Relaxed surfaces of Sr2TiO4 (I4/mmm)

Miller indices refer to the conventional cell with roughly a = 3.9 Å, c = 12.6 Å. A slab's termination, or an adsorbate's site, needn't be the most stable one. Unless it was free, the lattice is the bulk crystal's, which may come from another functional.

A (001) slab (8 O, 4 Sr and 2 Ti atoms), relaxed in r2SCAN:
14
Lattice="3.8884 0 0 0 3.8884 0 0 0 25.6672" pbc="T T F"
O 0 0 7.717
Sr 1.944 1.944 7.887
Ti 0 0 9.66
O 1.944 0 9.67
O 0 1.944 9.67
Sr 1.944 1.944 11.528
O 0 0 11.672
O 1.944 1.944 13.995
Sr 0 0 14.139
O 1.944 0 15.997
O 0 1.944 15.997
Ti 1.944 1.944 16.008
Sr 0 0 17.78
O 1.944 1.944 17.95

A (110) slab (16 O, 8 Sr and 4 Ti atoms), relaxed in r2SCAN:
28
Lattice="5.4991 0 0 -2.7495 6.293 0 0 0 26.3981" pbc="T T F"
O 1.68 0 8.004
Ti 0.256 0 9.069
O -0.154 1.9 9.071
Sr 2.794 1.905 9.111
Sr 0.045 4.388 9.111
O 2.596 4.393 9.071
O 3.924 0 10.303
O 1.207 0 10.622
Ti 2.82 0 11.787
O 2.704 2.001 11.799
O -0.046 4.292 11.799
Sr -0.004 1.824 11.853
Sr 2.746 4.469 11.853
O 4.174 0 13.093
O 1.425 0 13.306
Sr 2.746 1.824 14.545
Sr -0.004 4.469 14.545
Ti 0.07 0 14.611
O -0.046 2.001 14.599
O 2.704 4.292 14.599
O 3.956 0 15.776
O 1.174 0 16.096
Ti 3.005 0 17.329
Sr 0.045 1.905 17.287
O 2.596 1.9 17.328
O -0.154 4.393 17.328
Sr 2.794 4.388 17.287
O 4.429 0 18.394
